Relaxed structures from a DFT study of CH2NC adsorbed on Ni/Si-terminated NiSi(010) (axes b < a < c)

They can include metastable forms and reference structures, such as a clean host or a free molecule. Learned potentials proposed many of the starting structures, and made any amorphous part.

A slab (C2H2NNi40Si40), relaxed in rev-vdW-DF2 with the first 32 atoms held:
85
Lattice="11.2008 0 0 -5.6004 10.3126 0 0 0 22.5" pbc="T T F"
Ni 1.742 0.04 6
Ni 7.342 0.04 6
Si -0.473 0.931 6
Si 5.128 0.931 6
Ni 1.058 2.618 6
Ni 6.659 2.618 6
Si 3.273 3.509 6
Si 8.873 3.509 6
Ni 1.742 5.196 6
Ni 7.343 5.196 6
Si -0.473 6.087 6
Si 5.128 6.087 6
Ni 1.058 7.774 6
Ni 6.659 7.774 6
Si -2.328 8.666 6
Si 3.273 8.666 6
Si 2.328 1.647 7.682
Si 7.928 1.647 7.682
Ni -1.058 2.538 7.682
Ni 4.542 2.538 7.682
Si 0.473 4.225 7.682
Si 6.073 4.225 7.682
Ni -1.742 5.117 7.682
Ni 3.858 5.117 7.682
Si -3.273 6.803 7.682
Si 2.328 6.803 7.682
Ni -1.058 7.695 7.682
Ni 4.542 7.695 7.682
Si 0.473 9.382 7.682
Si 6.073 9.382 7.682
Ni -1.742 10.273 7.682
Ni 3.858 10.273 7.682
Ni 1.04 2.631 9.34
Si 3.222 3.495 9.314
Si 8.876 3.512 9.35
Si 5.183 6.109 9.292
Ni 6.682 7.797 9.341
Si 3.247 8.715 9.325
Ni 1.752 0.047 9.364
Ni 7.328 0.057 9.38
Si -0.477 0.937 9.369
Si 5.136 0.914 9.352
Ni 6.689 2.618 9.405
Ni 1.713 5.211 9.366
Ni 7.368 5.205 9.357
Si -0.493 6.101 9.37
Ni 1.026 7.792 9.353
Si -2.303 8.652 9.385
Ni 4.537 2.518 10.938
Ni 3.86 5.143 10.863
Ni 4.527 7.73 10.917
Si 2.343 1.664 11.035
Ni -1.083 2.55 11.015
Si 5.987 4.265 10.975
Si 2.357 6.846 10.968
Si 6.068 9.393 11.003
Si 7.967 1.631 11.107
Si 0.483 4.21 11.076
Ni -1.732 5.111 11.058
Si -3.292 6.782 11.064
Si 0.428 9.322 11.054
Ni -1.757 10.253 11.053
Ni 3.91 10.288 11.1
Ni -1.114 7.642 11.168
Ni 6.552 2.679 12.491
Ni 1.893 5.259 12.487
Ni 1.746 10.308 12.546
Ni 1.683 0.1 12.563
Si 5.227 0.873 12.632
Si 3.317 3.514 12.601
Si 8.604 3.609 12.625
Ni 7.121 5.296 12.569
Ni 1.095 7.748 12.576
Ni 6.558 7.805 12.55
Ni 1.189 2.691 12.676
Si 4.966 6.119 12.669
Si 3.24 8.561 12.685
Si -2.511 8.652 12.692
Si -0.313 5.941 12.773
Si -0.436 0.918 12.854
C -0.498 2.634 13.524
N -1.365 3.564 13.965
C -0.898 4.91 14.36
H -1.724 5.422 14.88
H -0.037 4.807 15.037

A slab (C2H2NNi40Si40), relaxed in rev-vdW-DF2 with the first 32 atoms held:
85
Lattice="11.2008 0 0 -5.6004 10.3126 0 0 0 22.5" pbc="T T F"
Ni 1.742 0.04 6
Ni 7.342 0.04 6
Si -0.473 0.931 6
Si 5.128 0.931 6
Ni 1.058 2.618 6
Ni 6.659 2.618 6
Si 3.273 3.509 6
Si 8.873 3.509 6
Ni 1.742 5.196 6
Ni 7.343 5.196 6
Si -0.473 6.087 6
Si 5.128 6.087 6
Ni 1.058 7.774 6
Ni 6.659 7.774 6
Si -2.328 8.666 6
Si 3.273 8.666 6
Si 2.328 1.647 7.682
Si 7.928 1.647 7.682
Ni -1.058 2.538 7.682
Ni 4.542 2.538 7.682
Si 0.473 4.225 7.682
Si 6.073 4.225 7.682
Ni -1.742 5.117 7.682
Ni 3.858 5.117 7.682
Si -3.273 6.803 7.682
Si 2.328 6.803 7.682
Ni -1.058 7.695 7.682
Ni 4.542 7.695 7.682
Si 0.473 9.382 7.682
Si 6.073 9.382 7.682
Ni -1.742 10.273 7.682
Ni 3.858 10.273 7.682
Ni 6.642 2.627 9.345
Si 3.263 3.526 9.338
Si 8.817 3.491 9.311
Ni 7.324 5.217 9.345
Si -0.408 6.119 9.287
Si -2.341 8.712 9.336
Ni 7.352 0.048 9.38
Ni 1.729 0.052 9.378
Si -0.473 0.905 9.357
Si 5.141 0.916 9.354
Ni 1.065 2.615 9.369
Ni 1.774 5.211 9.362
Si 5.097 6.099 9.387
Ni 1.091 7.797 9.354
Ni 6.625 7.791 9.358
Si 3.302 8.653 9.395
Ni -1.717 5.138 10.835
Ni -1.09 2.516 10.936
Ni 4.546 2.54 10.937
Ni -1.065 7.724 10.949
Si 0.405 4.242 10.973
Si 6.11 4.217 11.039
Si -3.223 6.846 10.953
Si 0.477 9.383 11.031
Si 2.352 1.633 11.057
Si 7.901 1.697 11.084
Ni 3.897 5.087 11.113
Si 2.322 6.761 11.086
Si 6.019 9.338 11.056
Ni -1.686 10.304 11.094
Ni 3.821 10.27 11.07
Ni 4.487 7.647 11.177
Ni 7.545 5.262 12.449
Ni 1.735 0.026 12.544
Ni 0.944 2.647 12.487
Ni 7.256 0.134 12.605
Si 3.052 3.462 12.631
Si 8.976 3.537 12.641
Ni 1.603 5.214 12.572
Si -0.561 6.036 12.648
Ni 0.963 7.774 12.564
Ni 6.705 7.752 12.552
Si -0.405 0.871 12.665
Si -2.376 8.604 12.661
Si 3.068 8.668 12.692
Si 5.131 0.964 12.821
Ni 6.778 2.777 12.753
Si 5.339 5.915 12.786
C 4.541 2.67 13.523
N 5.458 3.426 14.119
C 5.127 4.813 14.433
H 4.104 4.887 14.844
H 5.85 5.201 15.165

A slab (C2H2NNi40Si40), relaxed in rev-vdW-DF2 with the first 32 atoms held:
85
Lattice="11.2008 0 0 -5.6004 10.3126 0 0 0 22.5" pbc="T T F"
Ni 1.742 0.04 6
Ni 7.342 0.04 6
Si -0.473 0.931 6
Si 5.128 0.931 6
Ni 1.058 2.618 6
Ni 6.659 2.618 6
Si 3.273 3.509 6
Si 8.873 3.509 6
Ni 1.742 5.196 6
Ni 7.343 5.196 6
Si -0.473 6.087 6
Si 5.128 6.087 6
Ni 1.058 7.774 6
Ni 6.659 7.774 6
Si -2.328 8.666 6
Si 3.273 8.666 6
Si 2.328 1.647 7.682
Si 7.928 1.647 7.682
Ni -1.058 2.538 7.682
Ni 4.542 2.538 7.682
Si 0.473 4.225 7.682
Si 6.073 4.225 7.682
Ni -1.742 5.117 7.682
Ni 3.858 5.117 7.682
Si -3.273 6.803 7.682
Si 2.328 6.803 7.682
Ni -1.058 7.695 7.682
Ni 4.542 7.695 7.682
Si 0.473 9.382 7.682
Si 6.073 9.382 7.682
Ni -1.742 10.273 7.682
Ni 3.858 10.273 7.682
Si 3.226 3.46 9.317
Ni 7.374 5.191 9.342
Si 5.197 6.105 9.289
Si 3.279 8.704 9.346
Ni 1.753 0.045 9.379
Ni 7.347 0.063 9.36
Si 5.136 0.936 9.35
Si -0.479 0.962 9.362
Ni 1.042 2.629 9.369
Ni 6.67 2.634 9.377
Si 8.898 3.512 9.381
Ni 1.715 5.192 9.365
Si -0.472 6.094 9.354
Ni 1.044 7.795 9.355
Ni 6.677 7.803 9.367
Si -2.311 8.672 9.367
Ni 3.854 5.097 10.801
Si 2.409 6.835 10.944
Ni 9.498 0.001 11.042
Si 2.342 1.638 11.05
Ni 4.522 2.53 11.011
Si 6.038 4.27 11.037
Si -3.263 6.753 10.995
Ni 4.573 7.699 10.976
Si 0.451 9.377 11.025
Si 7.924 1.652 11.069
Ni -1.09 2.576 11.127
Si 0.485 4.223 11.099
Ni -1.697 5.13 11.085
Ni -1.085 7.68 11.083
Si 6.066 9.397 11.056
Ni -1.714 10.274 11.052
Ni 1.885 5.283 12.502
Ni 1.186 7.842 12.482
Ni 1.772 0.031 12.594
Ni 7.364 0.04 12.551
Ni 1.138 2.669 12.607
Ni 6.585 2.679 12.57
Si 8.65 3.576 12.645
Ni 6.571 7.678 12.581
Si -0.335 0.929 12.693
Si 5.238 0.891 12.683
Si 3.294 3.519 12.682
Si 4.854 5.996 12.651
Si -0.265 6.133 12.697
Si -2.398 8.609 12.737
Si 3.298 8.646 12.694
Ni 7.158 5.283 12.805
C -3.403 6.771 13.699
N -2.272 7.299 14.097
C -1.129 6.456 14.426
H -1.48 5.538 14.922
H -0.423 6.997 15.073

A slab (C2H2NNi40Si40), relaxed in rev-vdW-DF2 with the first 32 atoms held:
85
Lattice="11.2008 0 0 -5.6004 10.3126 0 0 0 22.5" pbc="T T F"
Ni 1.742 0.04 6
Ni 7.342 0.04 6
Si -0.473 0.931 6
Si 5.128 0.931 6
Ni 1.058 2.618 6
Ni 6.659 2.618 6
Si 3.273 3.509 6
Si 8.873 3.509 6
Ni 1.742 5.196 6
Ni 7.343 5.196 6
Si -0.473 6.087 6
Si 5.128 6.087 6
Ni 1.058 7.774 6
Ni 6.659 7.774 6
Si -2.328 8.666 6
Si 3.273 8.666 6
Si 2.328 1.647 7.682
Si 7.928 1.647 7.682
Ni -1.058 2.538 7.682
Ni 4.542 2.538 7.682
Si 0.473 4.225 7.682
Si 6.073 4.225 7.682
Ni -1.742 5.117 7.682
Ni 3.858 5.117 7.682
Si -3.273 6.803 7.682
Si 2.328 6.803 7.682
Ni -1.058 7.695 7.682
Ni 4.542 7.695 7.682
Si 0.473 9.382 7.682
Si 6.073 9.382 7.682
Ni -1.742 10.273 7.682
Ni 3.858 10.273 7.682
Ni 1.062 2.627 9.347
Si 3.267 3.52 9.346
Si 8.855 3.51 9.339
Ni 7.352 5.214 9.338
Si -0.462 6.096 9.343
Si 5.144 6.08 9.343
Ni 1.05 7.78 9.341
Si 3.239 8.672 9.328
Ni 1.749 0.051 9.378
Ni 7.337 0.054 9.362
Si -0.482 0.95 9.354
Si 5.116 0.924 9.372
Ni 6.643 2.627 9.366
Ni 1.744 5.212 9.378
Ni 6.665 7.788 9.38
Si -2.327 8.684 9.356
Si 2.362 1.645 11.032
Ni -1.097 2.55 11.023
Ni 4.529 2.552 11.019
Si 0.472 4.188 11.028
Si 6.058 4.256 11.006
Ni -1.729 5.116 10.997
Ni 3.871 5.122 11.044
Ni -1.077 7.688 11.026
Ni 4.512 7.683 10.952
Si 0.468 9.352 11.006
Si 5.993 9.399 10.996
Ni 3.825 10.285 11.02
Si 7.912 1.659 11.06
Si -3.244 6.804 11.057
Si 2.313 6.847 11.086
Ni -1.687 10.257 11.134
Ni 1.678 0.077 12.506
Ni 6.603 7.826 12.496
Ni 1.058 2.622 12.566
Ni 6.652 2.709 12.555
Ni 1.765 5.205 12.558
Ni 7.312 5.246 12.576
Si -0.325 6.036 12.561
Ni 1.782 10.31 12.608
Si -0.436 0.913 12.669
Si 3.187 3.465 12.7
Si 8.795 3.523 12.684
Si 5.168 6.091 12.688
Si 3.318 8.602 12.698
Si -2.465 8.654 12.718
Si 5.15 1.049 12.789
Ni 1.079 7.838 12.754
C 0.307 9.946 13.767
N -0.096 8.78 14.117
C -1.488 8.528 14.425
H -1.62 7.532 14.873
H -1.893 9.3 15.099
